Relaxed structures: In0.375Ga0.625As0.8125Sb0.1875/Al0.125Ga0.875As0.5625Sb0.4375 on InP(001)

Each layer is strained to the substrate's lattice, and an alloy is one quasirandom cell.

A superlattice of the two layers (Al4As35Ga35In9Sb13), relaxed in r2SCAN:
96
Lattice="8.3226 0 0 0 8.3226 0 0 0 35.2153" pbc="T T T"
Ga 0.011 4.103 0.639
In 8.317 0.058 0.662
Ga 4.149 4.199 0.725
Ga 4.166 8.29 0.724
As 2.057 4.066 2.044
As 6.263 4.075 2.053
As 2.168 0.107 2.162
As 6.154 0.103 2.173
In 2.021 6.201 3.545
Ga 2.122 2.141 3.589
Ga 6.199 2.13 3.604
In 6.307 6.216 3.579
As 0.013 2.11 4.916
As 4.146 2.215 5.083
As 0.02 6.227 5.178
Sb 4.147 6.134 5.269
In 0.08 0.086 6.586
In 4.063 0.146 6.705
In 0.003 4.083 6.671
Ga 4.155 4.04 6.785
As 2.15 4.098 8.226
As 6.17 4.087 8.226
As 2.033 0.034 8.34
Sb 6.273 0.02 8.33
Ga 2.032 6.19 9.615
Ga 2.091 2.107 9.702
Ga 6.296 6.089 9.682
Ga 6.219 2.183 9.775
As 0.01 2.199 11.033
As 4.143 2.099 11.149
As 0.016 6.099 11.077
Sb 4.15 6.229 11.206
In 0.001 0.035 12.501
Ga 4.16 0.136 12.649
Ga 0.016 4.094 12.553
Ga 4.147 4.035 12.657
As 6.188 0.135 14.047
As 2.051 4.031 13.975
As 6.271 4.034 13.973
As 2.135 0.136 14.054
In 2.037 6.211 15.414
In 6.295 6.227 15.426
Ga 2.065 2.124 15.535
Ga 6.256 2.105 15.542
As 0.009 2.103 16.953
As 4.15 2.125 16.95
As 0.013 6.228 17.049
Sb 4.158 6.221 17.138
Al 0.082 0.014 18.323
Ga 4.076 0.154 18.448
Ga 0 4.153 18.416
Ga 4.169 4.029 18.545
As 2.038 0.03 19.828
As 2.046 4.133 19.843
Sb 6.271 0.032 19.882
As 6.282 4.134 19.896
Ga 1.977 2.083 21.22
Ga 2.075 6.239 21.212
Ga 6.364 2.17 21.372
Al 6.241 6.147 21.355
Sb 4.118 2.096 22.746
As 0.048 6.227 22.67
As 4.107 6.224 22.676
As 0.065 2.098 22.754
Ga 0.106 4.185 24.102
Ga 0.089 8.303 24.079
Ga 4.043 4.282 24.192
Ga 4.059 8.2 24.171
As 2.045 4.206 25.608
Sb 6.264 4.207 25.622
As 2.043 8.285 25.599
Sb 6.268 8.279 25.617
Ga 2.072 2.098 26.935
Ga 1.992 6.231 27.043
Ga 6.241 2.079 27.133
Ga 6.366 6.246 27.249
Sb 0.059 2.096 28.62
Sb 4.098 2.091 28.619
As 0.079 6.228 28.617
Sb 4.12 6.244 28.611
Ga 0.041 4.273 30.135
Al 0.132 8.199 30.072
Ga 4.139 4.181 30.208
Ga 4.031 8.317 30.182
As 6.262 4.23 31.535
As 2.073 4.21 31.585
As 2.041 8.275 31.628
Sb 6.269 8.279 31.561
Ga 1.998 2.105 32.901
Ga 6.339 2.198 32.913
Al 6.229 6.137 33.124
Ga 2.091 6.215 33.078
As 0.007 2.182 34.328
Sb 4.167 2.096 34.386
As 0.005 6.143 34.458
As 4.154 6.23 34.527
